Tetragonal La2Y2O4I3Br from first principles

This crystal was built from LaBiO2I2 (P4mm; itself a constructed crystal) by replacing 25% of the I by Br in an ordered pattern, then replacing Bi by Y.

Method
The geometry is from HSE06+D3 (VASP, 520 eV cutoff) under symmetry constraints. Single-point runs followed with G0W0@HSE06 (VASP). Values from r2SCAN+D3(BJ) (VASP) follow a separate relaxation.

Computing times, on virtual CPUs of a shared Intel Xeon server
Method | k-points | One run
HSE06+D3 (VASP) | 3×3×3 | 12 min on 16 CPUs
r2SCAN+D3(BJ) (VASP) | 4×4×4 | 10 min on 2 CPUs
OFR2 (VASP) | 4×4×4 | 14 min on 1 CPU
DSH (VASP) | 3×3×3 | 9.8 min on 16 CPUs
G0W0@HSE06 (VASP) | 2×2×2 | 25 min on 16 CPUs
evGW0@PBEsol (VASP) | 2×2×2 | 13 min on 16 CPUs
G0W0+BSE (VASP) | 4×4×4 | 27 min on 16 CPUs
One run is the wall time to compute the 12-atom cell from scratch, at fixed geometry with those k-points, plus any analysis of its bands, orbitals and charges, which differs between methods. One run of DSH (VASP) leaves out the run for its permittivity. Semilocal runs correct the energies, forces and stresses of HSE06+D3 (VASP) for a coarse k-mesh, and a single run's time leaves them out. The time of a method with +BSE in its name includes its semilocal bands and screening, but not the run whose gap it borrows.

The G0W0@HSE06 gap is rough, as its basis and k-mesh aren't fully converged. Spin-orbit coupling is left out of the properties listed below, though the crystal holds I. The formation energy's elemental references include the Br2 molecule and the I2 molecule. HSE06+D3 (VASP): In tests on layered crystals, this functional mostly had a layer's own lattice within 1%, but put the layers 2 to 3% too far apart. The HSE06+D3 k-mesh is coarse, which can put its gap about 0.05 eV off.

Structure
Tetragonal, I4mm (No. 107), with a = 5.644 Å, c = 18.743 Å
O 8c (0.251, 0.251, 0.0658)
Br 2a (0, 0, 0.2094)
I 2a (0, 0, 0.7234), 4b (0, 1/2, 0.3960)
La 2a (0, 0, 0.9999), 2a (0, 0, 0.4990)
Y 4b (0, 1/2, 0.1218)

Stability
At 0 K, the machine-learned potential MACE-MPA-0+D3(BJ) finds no imaginary vibration in a supercell of 48 atoms.

Properties
Band gap (eV): HSE06+D3 gives 4.76, G0W0@HSE06 gives 5.67, r2SCAN+D3(BJ) gives 3.93
Formation energy (eV/atom): r2SCAN+D3(BJ) gives −3.251
Volume per atom (Å³): HSE06+D3 gives 24.87, r2SCAN+D3(BJ) gives 24.36
Harmonic-mean electron mass (m_e): r2SCAN+D3(BJ) gives 0.837

In HSE06+D3 the gap is direct; the valence edge is mainly I p. The self-consistent evGW0@PBEsol in the program VASP gives a band gap of 5.64 eV. Local-orbital optB88-vdW in the program SIESTA disagrees on the harmonic-mean electron mass, giving 1.066 m_e.